Relaxed surfaces of CrTiSbO6 (P42nm)

Miller indices refer to the conventional cell with roughly a = 4.7 Å, c = 9.2 Å. A slab's termination, or an adsorbate's site, needn't be the most stable one. Unless it was free, the lattice is the bulk crystal's, which may come from another functional.

A (110) slab with OH added as an adsorbate (Cr12HO73Sb12Ti12, net moment 1 μB), relaxed in r2SCAN+U with the first 36 atoms held:
110
Lattice="6.5147 0 0 0 18.1654 0 0 0 23.7697" pbc="T T F"
O 3.254 3.007 6.132
O 3.252 6.061 6.13
O 3.255 9.05 6.103
O 3.253 12.09 6.132
O 3.253 15.143 6.13
O 3.252 18.132 6.103
Ti 3.253 7.49 7.124
Ti 3.252 16.572 7.124
O 1.215 4.521 7.221
O 5.289 4.522 7.226
O 1.213 7.537 7.206
O 5.293 7.535 7.209
O 1.216 13.605 7.222
O 5.29 13.604 7.224
O 1.212 16.618 7.204
O 5.292 16.619 7.21
O 1.197 1.546 7.264
Sb 3.25 1.5 7.299
O 5.306 1.543 7.272
Cr 3.252 4.525 7.317
O 1.199 10.626 7.268
Sb 3.254 10.582 7.299
O 5.308 10.628 7.269
Cr 3.253 13.607 7.317
Cr 6.51 9.072 7.43
Cr 6.51 18.155 7.43
Ti 6.506 2.963 7.524
Sb 6.512 6.036 7.455
Ti 6.512 12.046 7.523
Sb 6.509 15.119 7.455
O 3.248 0.052 8.645
O 3.253 9.134 8.645
O 3.252 3 8.688
O 3.25 6.104 8.666
O 3.251 12.082 8.688
O 3.252 15.187 8.666
O -0.001 9.066 9.348
O 6.501 0.039 9.373
O 6.503 3.027 9.357
O 6.51 6.073 9.377
O 6.512 12.107 9.359
O 6.506 15.154 9.373
Cr 3.241 0.04 10.607
O 1.941 1.567 10.636
Ti 3.241 3.032 10.615
O 1.973 4.548 10.629
O 4.527 4.54 10.635
Sb 3.256 6.072 10.623
Ti 6.514 7.539 10.614
O 4.567 7.585 10.648
Cr 3.256 9.116 10.627
O 1.941 10.642 10.644
O 4.569 10.643 10.64
Sb 6.512 10.567 10.633
Ti 3.254 12.132 10.62
O 1.974 13.624 10.636
O 4.532 13.627 10.638
Cr 6.511 13.657 10.633
Sb 3.252 15.182 10.632
O 1.928 16.67 10.602
O 4.569 16.677 10.618
Ti 6.508 16.689 10.591
O 4.544 1.565 10.66
Sb 6.5 1.557 10.739
Cr 6.508 4.53 10.677
O 1.947 7.586 10.653
O 0.007 6.093 11.882
O 6.509 9.067 11.916
O 6.511 12.111 11.911
O 0 15.17 11.875
O 0.012 18.133 11.922
O 6.505 3.061 11.97
O 3.206 0.003 12.578
O 3.199 3.047 12.598
O 3.275 6.059 12.622
O 3.26 9.112 12.647
O 3.255 12.084 12.585
O 3.244 15.19 12.605
Ti 6.513 12.063 13.738
Sb 0.001 6.046 13.792
Cr 6.512 9.086 13.828
Sb 6.511 15.133 13.788
Cr 6.511 18.159 13.826
Sb 3.238 1.482 13.851
O 5.26 1.496 13.861
O 1.225 1.534 14.014
Cr 3.231 4.585 14.022
O 5.25 4.609 13.999
O 1.224 7.555 14.043
O 1.206 10.633 13.998
Sb 3.255 10.612 13.965
O 5.305 10.634 14.005
O 1.215 13.611 14.038
Cr 3.254 13.622 13.952
O 5.292 13.612 14.035
O 5.288 16.625 14.045
O 1.243 4.573 14.054
Ti 3.257 7.551 14.101
O 5.292 7.553 14.073
O 1.214 16.62 14.086
Ti 3.252 16.583 14.138
Ti 6.464 2.948 14.17
O 3.407 3.099 15.03
O 3.271 0.019 15.127
O 3.217 6.035 15.103
O 3.254 12.1 15.149
O 3.26 15.157 15.138
O 3.253 9.047 15.153
O 6.276 2.972 15.957
H 5.387 3.053 16.329

A (110) slab with O added as an adsorbate (Cr12O73Sb12Ti12, net moment 0.4 μB), relaxed in r2SCAN+U with the first 36 atoms held:
109
Lattice="6.5147 0 0 0 18.1654 0 0 0 23.7697" pbc="T T F"
O 3.254 3.007 6.132
O 3.252 6.061 6.13
O 3.255 9.05 6.103
O 3.253 12.09 6.132
O 3.253 15.143 6.13
O 3.252 18.132 6.103
Ti 3.253 7.49 7.124
Ti 3.252 16.572 7.124
O 1.215 4.521 7.221
O 5.289 4.522 7.226
O 1.213 7.537 7.206
O 5.293 7.535 7.209
O 1.216 13.605 7.222
O 5.29 13.604 7.224
O 1.212 16.618 7.204
O 5.292 16.619 7.21
O 1.197 1.546 7.264
Sb 3.25 1.5 7.299
O 5.306 1.543 7.272
Cr 3.252 4.525 7.317
O 1.199 10.626 7.268
Sb 3.254 10.582 7.299
O 5.308 10.628 7.269
Cr 3.253 13.607 7.317
Cr 6.51 9.072 7.43
Cr 6.51 18.155 7.43
Ti 6.506 2.963 7.524
Sb 6.512 6.036 7.455
Ti 6.512 12.046 7.523
Sb 6.509 15.119 7.455
O 3.248 0.052 8.645
O 3.253 9.134 8.645
O 3.252 3 8.688
O 3.25 6.104 8.666
O 3.251 12.082 8.688
O 3.252 15.187 8.666
O 6.511 3.022 9.337
O 6.511 9.069 9.344
O 6.512 0.031 9.374
O 6.513 6.081 9.372
O 6.511 12.106 9.353
O 6.512 15.157 9.371
Cr 3.252 0.031 10.622
O 1.957 1.55 10.644
O 4.548 1.55 10.643
O 1.982 4.543 10.641
O 4.524 4.543 10.638
Sb 3.253 6.074 10.639
Ti 6.51 7.523 10.631
O 1.942 7.589 10.641
O 4.565 7.59 10.638
Cr 3.253 9.114 10.621
Sb 6.511 10.559 10.625
O 1.94 10.651 10.636
O 4.566 10.652 10.635
Ti 3.253 12.122 10.607
O 1.974 13.617 10.631
O 4.532 13.617 10.63
Cr 6.511 13.659 10.625
Sb 3.253 15.169 10.631
O 1.937 16.654 10.632
O 4.569 16.655 10.629
Ti 6.51 16.702 10.607
Ti 3.253 3.022 10.653
Cr 6.511 4.52 10.677
Sb 6.51 1.563 10.756
O 6.509 3.068 11.929
O 6.509 6.097 11.885
O 6.51 9.082 11.922
O 6.51 12.11 11.899
O 6.509 15.16 11.874
O 6.509 18.127 11.932
O 3.253 3.012 12.616
O 3.258 6.09 12.635
O 3.253 9.125 12.603
O 3.251 12.09 12.599
O 3.255 15.123 12.621
O 3.254 18.135 12.606
Ti 6.51 12.076 13.72
Sb 6.509 6.044 13.809
Cr 6.51 9.085 13.841
Sb 6.51 15.152 13.787
Cr 6.51 0.032 13.853
Sb 3.253 1.455 13.896
Sb 3.252 10.575 13.91
Cr 3.252 13.628 13.949
O 1.262 1.488 14.009
O 5.243 1.488 14.014
O 1.265 4.618 14.016
Cr 3.25 4.555 13.965
O 5.241 4.619 14.024
O 1.212 7.576 14.047
O 1.215 10.675 14.026
O 5.29 10.674 14.024
O 1.217 13.617 14.029
O 5.288 13.617 14.03
O 5.293 7.577 14.051
O 1.225 16.617 14.062
O 5.281 16.618 14.065
Ti 3.252 7.508 14.151
Ti 3.253 16.594 14.164
Ti 6.511 2.995 14.437
O 3.26 3.131 15.1
O 3.249 6.084 15.144
O 3.258 12.176 15.111
O 3.251 15.111 15.13
O 3.252 9.105 15.158
O 3.251 18.127 15.167
O 0.009 3.039 16.052

A (110) slab with O added as an adsorbate (Cr12O73Sb12Ti12), relaxed in r2SCAN+U with the first 36 atoms held:
109
Lattice="6.5147 0 0 0 18.1654 0 0 0 23.7697" pbc="T T F"
O 3.254 3.007 6.132
O 3.252 6.061 6.13
O 3.255 9.05 6.103
O 3.253 12.09 6.132
O 3.253 15.143 6.13
O 3.252 18.132 6.103
Ti 3.253 7.49 7.124
Ti 3.252 16.572 7.124
O 1.215 4.521 7.221
O 5.289 4.522 7.226
O 1.213 7.537 7.206
O 5.293 7.535 7.209
O 1.216 13.605 7.222
O 5.29 13.604 7.224
O 1.212 16.618 7.204
O 5.292 16.619 7.21
O 1.197 1.546 7.264
Sb 3.25 1.5 7.299
O 5.306 1.543 7.272
Cr 3.252 4.525 7.317
O 1.199 10.626 7.268
Sb 3.254 10.582 7.299
O 5.308 10.628 7.269
Cr 3.253 13.607 7.317
Cr 6.51 9.072 7.43
Cr 6.51 18.155 7.43
Ti 6.506 2.963 7.524
Sb 6.512 6.036 7.455
Ti 6.512 12.046 7.523
Sb 6.509 15.119 7.455
O 3.248 0.052 8.645
O 3.253 9.134 8.645
O 3.252 3 8.688
O 3.25 6.104 8.666
O 3.251 12.082 8.688
O 3.252 15.187 8.666
O 6.511 3.019 9.345
O 0.004 9.073 9.348
O 6.506 0.03 9.381
O 0 6.084 9.376
O 6.512 12.108 9.359
O 6.508 15.161 9.374
Cr 3.248 0.027 10.609
Ti 3.25 3.03 10.624
O 1.983 4.548 10.641
O 4.526 4.54 10.633
Sb 3.26 6.074 10.63
Ti 6.512 7.526 10.623
O 4.569 7.594 10.636
Cr 3.257 9.115 10.615
Sb 6.513 10.566 10.629
O 4.567 10.656 10.643
Ti 3.256 12.127 10.6
O 1.97 13.617 10.623
O 4.533 13.621 10.624
Cr 6.51 13.662 10.626
Sb 3.248 15.162 10.624
O 1.936 16.651 10.635
O 4.563 16.652 10.642
Ti 6.506 16.705 10.598
O 1.957 1.544 10.651
O 4.542 1.545 10.661
Cr 6.511 4.522 10.679
O 1.948 7.589 10.656
O 1.944 10.656 10.653
Sb 6.508 1.568 10.762
O 6.505 3.072 11.938
O 6.506 6.099 11.891
O 6.505 9.085 11.919
O 6.506 12.123 11.911
O 6.511 15.162 11.881
O 6.513 18.124 11.934
O 3.225 3.043 12.608
O 3.3 6.088 12.636
O 3.266 9.132 12.605
O 3.263 12.137 12.597
O 3.24 15.108 12.622
O 3.241 18.122 12.623
Ti 6.513 12.078 13.73
Cr 6.512 0.038 13.848
Sb 6.505 6.056 13.81
Cr 6.507 9.095 13.83
Sb 6.509 15.155 13.789
Sb 3.243 1.507 13.879
Sb 3.255 10.614 13.891
O 1.259 1.492 14.006
O 5.237 1.472 13.991
Cr 3.22 4.597 14.022
O 1.215 7.587 14.025
O 1.214 10.671 13.984
O 5.294 10.679 14.022
O 1.263 4.627 14.051
O 5.241 4.65 14.092
Ti 3.252 7.551 14.12
O 5.29 7.59 14.073
O 1.22 13.636 14.074
O 5.286 13.635 14.072
Cr 3.256 13.684 14.057
O 1.228 16.619 14.088
O 5.276 16.624 14.068
Ti 3.253 16.664 14.094
Ti 6.481 2.998 14.463
O 3.39 3.14 15.056
O 3.204 6.1 15.128
O 3.24 9.125 15.134
O 3.23 12.184 15.067
O 3.27 15.091 15.107
O 3.248 18.129 15.134
O 0.042 2.983 16.071

A (110) slab with O added as an adsorbate (Cr12O73Sb12Ti12), relaxed in r2SCAN+U with the first 36 atoms held:
109
Lattice="6.5147 0 0 0 18.1654 0 0 0 23.7697" pbc="T T F"
O 3.254 3.007 6.132
O 3.252 6.061 6.13
O 3.255 9.05 6.103
O 3.253 12.09 6.132
O 3.253 15.143 6.13
O 3.252 18.132 6.103
Ti 3.253 7.49 7.124
Ti 3.252 16.572 7.124
O 1.215 4.521 7.221
O 5.289 4.522 7.226
O 1.213 7.537 7.206
O 5.293 7.535 7.209
O 1.216 13.605 7.222
O 5.29 13.604 7.224
O 1.212 16.618 7.204
O 5.292 16.619 7.21
O 1.197 1.546 7.264
Sb 3.25 1.5 7.299
O 5.306 1.543 7.272
Cr 3.252 4.525 7.317
O 1.199 10.626 7.268
Sb 3.254 10.582 7.299
O 5.308 10.628 7.269
Cr 3.253 13.607 7.317
Cr 6.51 9.072 7.43
Cr 6.51 18.155 7.43
Ti 6.506 2.963 7.524
Sb 6.512 6.036 7.455
Ti 6.512 12.046 7.523
Sb 6.509 15.119 7.455
O 3.248 0.052 8.645
O 3.253 9.134 8.645
O 3.252 3 8.688
O 3.25 6.104 8.666
O 3.251 12.082 8.688
O 3.252 15.187 8.666
O 6.511 3.02 9.345
O 6.512 9.075 9.347
O 6.512 0.028 9.381
O 6.513 6.08 9.375
O 6.512 12.11 9.359
O 6.511 15.162 9.375
Cr 3.252 0.026 10.609
Ti 3.253 3.029 10.619
O 1.984 4.543 10.643
O 4.525 4.542 10.639
Sb 3.255 6.078 10.63
Ti 6.511 7.528 10.621
O 1.943 7.593 10.645
O 4.566 7.593 10.64
Cr 3.254 9.118 10.618
Sb 6.511 10.567 10.63
O 1.941 10.658 10.647
O 4.566 10.658 10.644
Ti 3.253 12.126 10.603
O 1.971 13.62 10.624
O 4.535 13.62 10.622
Cr 6.51 13.661 10.627
Sb 3.253 15.16 10.624
O 1.939 16.652 10.642
O 4.566 16.652 10.64
Ti 6.51 16.701 10.602
O 1.96 1.544 10.653
O 4.546 1.544 10.652
Cr 6.511 4.521 10.679
Sb 6.51 1.564 10.757
O 6.51 3.065 11.936
O 6.508 6.101 11.884
O 6.509 9.084 11.918
O 6.509 12.123 11.911
O 6.51 15.162 11.883
O 6.509 18.127 11.938
O 3.253 3.027 12.612
O 3.262 6.093 12.634
O 3.256 9.139 12.601
O 3.255 12.137 12.599
O 3.253 15.105 12.622
O 3.252 18.122 12.624
Ti 6.51 12.074 13.732
Sb 6.507 6.055 13.803
Cr 6.51 9.092 13.83
Sb 6.51 15.152 13.791
Cr 6.51 0.036 13.852
Sb 3.252 1.496 13.886
Sb 3.254 10.604 13.894
O 1.266 1.487 14.012
O 5.239 1.486 14.017
O 1.266 4.629 14.017
Cr 3.247 4.574 13.961
O 5.24 4.629 14.027
O 1.214 7.582 14.044
O 1.212 10.675 14
O 5.295 10.674 14.006
Ti 3.251 7.532 14.148
O 5.291 7.585 14.052
O 1.22 13.635 14.077
O 5.286 13.635 14.078
Cr 3.253 13.679 14.06
O 1.228 16.622 14.077
O 5.278 16.622 14.077
Ti 3.252 16.654 14.096
Ti 6.509 3.006 14.425
O 3.269 3.149 15.096
O 3.248 6.1 15.137
O 3.25 9.132 15.147
O 3.252 12.183 15.064
O 3.253 15.092 15.11
O 3.252 18.123 15.137
O 0.012 3.038 16.04

A (110) slab with O2H added as an adsorbate (Cr12HO74Sb12Ti12, net moment 1 μB), relaxed in r2SCAN+U with the first 36 atoms held:
111
Lattice="6.5147 0 0 0 18.1654 0 0 0 23.7697" pbc="T T F"
O 3.254 3.007 6.132
O 3.252 6.061 6.13
O 3.255 9.05 6.103
O 3.253 12.09 6.132
O 3.253 15.143 6.13
O 3.252 18.132 6.103
Ti 3.253 7.49 7.124
Ti 3.252 16.572 7.124
O 1.215 4.521 7.221
O 5.289 4.522 7.226
O 1.213 7.537 7.206
O 5.293 7.535 7.209
O 1.216 13.605 7.222
O 5.29 13.604 7.224
O 1.212 16.618 7.204
O 5.292 16.619 7.21
O 1.197 1.546 7.264
Sb 3.25 1.5 7.299
O 5.306 1.543 7.272
Cr 3.252 4.525 7.317
O 1.199 10.626 7.268
Sb 3.254 10.582 7.299
O 5.308 10.628 7.269
Cr 3.253 13.607 7.317
Cr 6.51 9.072 7.43
Cr 6.51 18.155 7.43
Ti 6.506 2.963 7.524
Sb 6.512 6.036 7.455
Ti 6.512 12.046 7.523
Sb 6.509 15.119 7.455
O 3.248 0.052 8.645
O 3.253 9.134 8.645
O 3.252 3 8.688
O 3.25 6.104 8.666
O 3.251 12.082 8.688
O 3.252 15.187 8.666
O 6.513 9.072 9.345
O 0 0.005 9.357
O 6.513 3.027 9.36
O 0 6.067 9.377
O 6.514 12.11 9.357
O 6.512 15.154 9.376
Cr 3.252 0.043 10.628
O 1.939 1.569 10.647
O 4.565 1.563 10.631
Ti 3.254 3.043 10.628
O 1.976 4.545 10.644
O 4.532 4.546 10.633
Sb 3.255 6.095 10.631
O 1.936 7.598 10.634
O 4.574 7.599 10.625
Ti 6.512 7.555 10.621
Cr 3.256 9.128 10.633
O 1.938 10.649 10.638
Sb 6.512 10.57 10.633
O 4.572 10.65 10.632
Ti 3.255 12.129 10.632
O 1.973 13.628 10.637
O 4.535 13.628 10.633
Cr 6.511 13.649 10.633
Sb 3.254 15.178 10.633
O 1.933 16.676 10.63
O 4.573 16.678 10.623
Ti 6.51 16.655 10.616
Sb 6.509 1.51 10.668
Cr 6.51 4.552 10.652
O 6.492 3.033 11.94
O 6.505 6.086 11.879
O 6.51 9.068 11.915
O 6.511 12.11 11.91
O 6.507 15.16 11.884
O 6.506 18.14 11.917
O 3.256 0.032 12.615
O 3.279 2.997 12.589
O 3.267 6.114 12.601
O 3.263 9.134 12.626
O 3.259 12.082 12.582
O 3.259 15.185 12.604
Ti 0.001 12.044 13.741
Sb 0.02 6.041 13.796
Cr 0.003 9.073 13.833
Sb 6.511 15.113 13.803
Cr 0.002 18.139 13.825
O 1.202 1.534 13.939
Sb 3.238 1.488 13.943
Ti 6.464 2.947 13.854
Cr 3.261 4.542 13.925
O 5.292 1.501 13.987
O 1.248 4.539 13.962
O 5.294 4.552 14.028
O 1.206 10.627 13.998
Sb 3.26 10.584 13.969
O 5.313 10.628 14.004
O 1.22 13.602 14.042
Cr 3.256 13.605 13.952
O 5.293 13.6 14.047
O 1.228 7.548 14.053
Ti 3.269 7.495 14.144
O 5.308 7.535 14.069
O 1.217 16.608 14.057
Ti 3.256 16.566 14.141
O 5.296 16.612 14.072
O 3.287 3.002 15.139
O 3.246 6.06 15.14
O 3.256 12.089 15.141
O 3.254 15.142 15.143
O 3.263 9.051 15.169
O 3.233 18.137 15.162
O 0.194 3.261 15.99
O 1.127 2.463 16.498
H 1.591 3.007 17.165

A (110) slab with O2H added as an adsorbate (Cr12HO74Sb12Ti12, net moment 1 μB), relaxed in r2SCAN+U with the first 36 atoms held:
111
Lattice="6.5147 0 0 0 18.1654 0 0 0 23.7697" pbc="T T F"
O 3.254 3.007 6.132
O 3.252 6.061 6.13
O 3.255 9.05 6.103
O 3.253 12.09 6.132
O 3.253 15.143 6.13
O 3.252 18.132 6.103
Ti 3.253 7.49 7.124
Ti 3.252 16.572 7.124
O 1.215 4.521 7.221
O 5.289 4.522 7.226
O 1.213 7.537 7.206
O 5.293 7.535 7.209
O 1.216 13.605 7.222
O 5.29 13.604 7.224
O 1.212 16.618 7.204
O 5.292 16.619 7.21
O 1.197 1.546 7.264
Sb 3.25 1.5 7.299
O 5.306 1.543 7.272
Cr 3.252 4.525 7.317
O 1.199 10.626 7.268
Sb 3.254 10.582 7.299
O 5.308 10.628 7.269
Cr 3.253 13.607 7.317
Cr 6.51 9.072 7.43
Cr 6.51 18.155 7.43
Ti 6.506 2.963 7.524
Sb 6.512 6.036 7.455
Ti 6.512 12.046 7.523
Sb 6.509 15.119 7.455
O 3.248 0.052 8.645
O 3.253 9.134 8.645
O 3.252 3 8.688
O 3.25 6.104 8.666
O 3.251 12.082 8.688
O 3.252 15.187 8.666
O 0.001 9.072 9.345
O 6.513 0.023 9.367
O 0.001 3.026 9.361
O 0.001 6.066 9.377
O 6.513 12.11 9.358
O 6.512 15.155 9.374
Cr 3.253 0.038 10.612
O 1.948 1.565 10.647
O 4.561 1.565 10.639
Ti 3.256 3.036 10.614
O 4.532 4.539 10.636
Sb 3.259 6.089 10.627
O 1.94 7.591 10.644
O 4.572 7.598 10.624
Ti 6.51 7.55 10.614
Cr 3.255 9.125 10.633
O 1.938 10.647 10.64
O 4.57 10.649 10.633
Sb 6.512 10.57 10.634
Ti 3.254 12.129 10.629
O 1.973 13.628 10.639
O 4.533 13.628 10.635
Cr 6.51 13.653 10.634
Sb 3.252 15.178 10.632
O 1.932 16.674 10.619
O 4.573 16.673 10.613
Ti 6.509 16.67 10.605
Sb 6.512 1.532 10.706
O 1.981 4.545 10.651
Cr 6.513 4.54 10.668
O 6.491 6.093 11.875
O 6.507 9.068 11.914
O 6.51 12.112 11.91
O 6.507 15.167 11.881
O 6.504 18.137 11.925
O 6.506 3.041 11.965
O 3.259 0 12.588
O 3.265 2.999 12.602
O 3.294 6.105 12.607
O 3.264 9.129 12.633
O 3.256 12.083 12.583
O 3.255 15.187 12.605
Ti 0 12.051 13.741
Sb 0.007 6.048 13.788
Cr 6.513 9.08 13.83
Sb 6.508 15.12 13.798
Cr 6.506 18.146 13.832
O 1.223 1.52 13.931
Sb 3.242 1.461 13.884
O 1.257 4.572 13.922
Cr 3.253 4.564 13.912
O 5.269 1.52 13.973
Ti 6.496 2.959 13.994
O 5.283 4.565 14.035
O 1.224 7.552 14.041
O 1.204 10.63 13.995
Sb 3.257 10.59 13.968
O 5.309 10.632 14.006
O 1.216 13.606 14.039
Cr 3.253 13.606 13.952
O 5.29 13.605 14.044
Ti 3.262 7.51 14.147
O 5.301 7.545 14.078
O 1.212 16.616 14.063
Ti 3.251 16.561 14.138
O 5.289 16.616 14.073
O 3.316 3.052 15.113
O 3.225 6.055 15.133
O 3.25 12.091 15.142
O 3.249 15.143 15.144
O 3.241 18.154 15.14
O 3.255 9.054 15.172
O 0.181 3.084 15.943
O 1.413 2.7 16.431
H 1.851 3.54 16.674

A (110) slab with O2H added as an adsorbate (Cr12HO74Sb12Ti12, net moment 0.6 μB), relaxed in r2SCAN+U with the first 36 atoms held:
111
Lattice="6.5147 0 0 0 18.1654 0 0 0 23.7697" pbc="T T F"
O 3.254 3.007 6.132
O 3.252 6.061 6.13
O 3.255 9.05 6.103
O 3.253 12.09 6.132
O 3.253 15.143 6.13
O 3.252 18.132 6.103
Ti 3.253 7.49 7.124
Ti 3.252 16.572 7.124
O 1.215 4.521 7.221
O 5.289 4.522 7.226
O 1.213 7.537 7.206
O 5.293 7.535 7.209
O 1.216 13.605 7.222
O 5.29 13.604 7.224
O 1.212 16.618 7.204
O 5.292 16.619 7.21
O 1.197 1.546 7.264
Sb 3.25 1.5 7.299
O 5.306 1.543 7.272
Cr 3.252 4.525 7.317
O 1.199 10.626 7.268
Sb 3.254 10.582 7.299
O 5.308 10.628 7.269
Cr 3.253 13.607 7.317
Cr 6.51 9.072 7.43
Cr 6.51 18.155 7.43
Ti 6.506 2.963 7.524
Sb 6.512 6.036 7.455
Ti 6.512 12.046 7.523
Sb 6.509 15.119 7.455
O 3.248 0.052 8.645
O 3.253 9.134 8.645
O 3.252 3 8.688
O 3.25 6.104 8.666
O 3.251 12.082 8.688
O 3.252 15.187 8.666
O 0.003 9.067 9.35
O 0.016 0.031 9.365
O 0.014 3.017 9.355
O 0.01 6.079 9.376
O 0.003 12.11 9.357
O 0.011 15.148 9.37
Cr 3.277 0.029 10.608
O 4.574 1.563 10.62
Ti 3.275 3.034 10.611
O 1.987 4.546 10.644
O 4.54 4.554 10.602
Sb 3.26 6.082 10.633
Ti 0 7.544 10.629
O 4.574 7.593 10.638
Cr 3.258 9.123 10.636
Sb -0.001 10.569 10.635
O 1.942 10.649 10.646
O 4.572 10.649 10.634
Ti 3.257 12.13 10.63
O 4.535 13.624 10.629
Cr 6.512 13.66 10.635
Sb 3.259 15.179 10.633
Ti 0 16.686 10.612
O 1.946 16.671 10.633
O 4.578 16.66 10.58
Sb 0.015 1.528 10.74
O 1.97 1.561 10.661
Cr 0.002 4.538 10.659
O 1.944 7.589 10.655
O 1.978 13.629 10.652
O 6.49 3.072 11.945
O 6.504 6.079 11.894
O 6.513 9.072 11.922
O 6.506 12.114 11.908
O 6.493 15.172 11.887
O 6.464 18.101 11.918
O 3.335 3.052 12.567
O 3.291 6.083 12.622
O 3.264 9.13 12.631
O 3.267 12.088 12.591
O 3.293 15.185 12.615
O 3.369 18.13 12.579
O 1.298 1.526 13.539
Ti 6.512 12.071 13.737
Sb 3.296 1.482 13.801
Sb 6.513 6.037 13.81
Cr 0.006 9.083 13.839
Sb 0.002 15.157 13.806
Cr 0.057 0.048 13.894
O 5.295 1.55 13.905
Cr 3.286 4.545 13.949
Ti 0.097 2.918 14.021
O 1.26 4.565 14.038
O 1.208 10.649 14.006
Sb 3.259 10.59 13.96
O 5.312 10.644 14.015
O 1.22 13.623 14.031
Cr 3.26 13.62 13.951
O 5.299 13.624 14.047
O 1.252 16.625 14.025
O 5.309 4.538 14.105
O 1.223 7.544 14.05
O 5.302 7.55 14.068
Ti 3.276 16.581 14.137
Ti 3.262 7.508 14.151
O 5.316 16.645 14.166
O 3.11 0.062 15.13
O 3.222 3.035 15.066
O 3.265 6.061 15.14
O 3.261 12.114 15.138
O 3.245 15.159 15.136
O 3.255 9.063 15.168
O 0.48 0.791 15.849
O 0.437 2.231 15.787
H 1.455 0.609 15.957

A (110) slab with O2H added as an adsorbate (Cr12HO74Sb12Ti12, net moment 1 μB), relaxed in r2SCAN+U with the first 36 atoms held:
111
Lattice="6.5147 0 0 0 18.1654 0 0 0 23.7697" pbc="T T F"
O 3.254 3.007 6.132
O 3.252 6.061 6.13
O 3.255 9.05 6.103
O 3.253 12.09 6.132
O 3.253 15.143 6.13
O 3.252 18.132 6.103
Ti 3.253 7.49 7.124
Ti 3.252 16.572 7.124
O 1.215 4.521 7.221
O 5.289 4.522 7.226
O 1.213 7.537 7.206
O 5.293 7.535 7.209
O 1.216 13.605 7.222
O 5.29 13.604 7.224
O 1.212 16.618 7.204
O 5.292 16.619 7.21
O 1.197 1.546 7.264
Sb 3.25 1.5 7.299
O 5.306 1.543 7.272
Cr 3.252 4.525 7.317
O 1.199 10.626 7.268
Sb 3.254 10.582 7.299
O 5.308 10.628 7.269
Cr 3.253 13.607 7.317
Cr 6.51 9.072 7.43
Cr 6.51 18.155 7.43
Ti 6.506 2.963 7.524
Sb 6.512 6.036 7.455
Ti 6.512 12.046 7.523
Sb 6.509 15.119 7.455
O 3.248 0.052 8.645
O 3.253 9.134 8.645
O 3.252 3 8.688
O 3.25 6.104 8.666
O 3.251 12.082 8.688
O 3.252 15.187 8.666
O 6.502 9.07 9.346
O 6.5 0.013 9.366
O 6.497 3.034 9.361
O 6.502 6.064 9.381
O 6.508 12.11 9.359
O 6.505 15.157 9.377
Cr 3.243 0.04 10.611
O 1.939 1.557 10.609
O 4.552 1.563 10.644
Ti 3.242 3.035 10.593
O 1.968 4.541 10.626
O 4.516 4.546 10.65
Sb 3.239 6.089 10.617
Ti 6.509 7.533 10.639
O 1.939 7.602 10.619
Cr 3.252 9.12 10.632
O 1.939 10.647 10.637
O 4.567 10.647 10.648
Sb 6.511 10.562 10.63
Ti 3.252 12.124 10.628
O 1.971 13.627 10.638
O 4.53 13.629 10.643
Cr 6.508 13.651 10.636
Sb 3.248 15.178 10.634
O 1.926 16.673 10.617
O 4.567 16.675 10.63
Ti 6.505 16.669 10.616
Sb 6.505 1.526 10.693
Cr 6.503 4.549 10.689
O 4.56 7.586 10.653
O 0.037 6.125 11.897
O 0.006 9.069 11.918
O 6.514 12.107 11.912
O 6.51 15.166 11.886
O 6.512 18.147 11.938
O 0.009 3.016 11.952
O 3.212 0.016 12.594
O 3.19 2.976 12.57
O 3.185 6.091 12.606
O 3.238 9.11 12.647
O 3.247 12.079 12.588
O 3.239 15.19 12.611
O 5.19 4.553 13.575
Ti 6.513 12.047 13.741
Cr 3.25 4.528 13.838
Cr 0.005 9.067 13.833
Sb 6.502 15.127 13.803
Cr 6.494 0.004 13.853
Sb 3.213 1.474 13.889
O 1.253 4.56 13.856
Sb 6.483 6.026 13.851
O 5.25 1.532 14.005
Ti 6.44 3.021 13.967
O 5.279 7.558 14.021
O 1.204 10.628 14.014
Sb 3.256 10.585 13.969
O 5.308 10.62 13.994
O 1.209 13.609 14.047
Cr 3.249 13.606 13.954
O 5.286 13.607 14.04
O 1.189 1.564 14.08
O 1.215 7.519 14.128
Ti 3.25 7.502 14.148
O 1.2 16.626 14.084
Ti 3.24 16.569 14.143
O 5.278 16.626 14.06
O 3.277 3.169 15.021
O 3.236 0.007 15.149
O 3.413 5.979 15.102
O 3.26 12.085 15.145
O 3.248 15.15 15.143
O 3.266 9.031 15.169
O 6.17 3.73 15.762
O 6.028 5.148 15.916
H 5.038 5.278 15.943
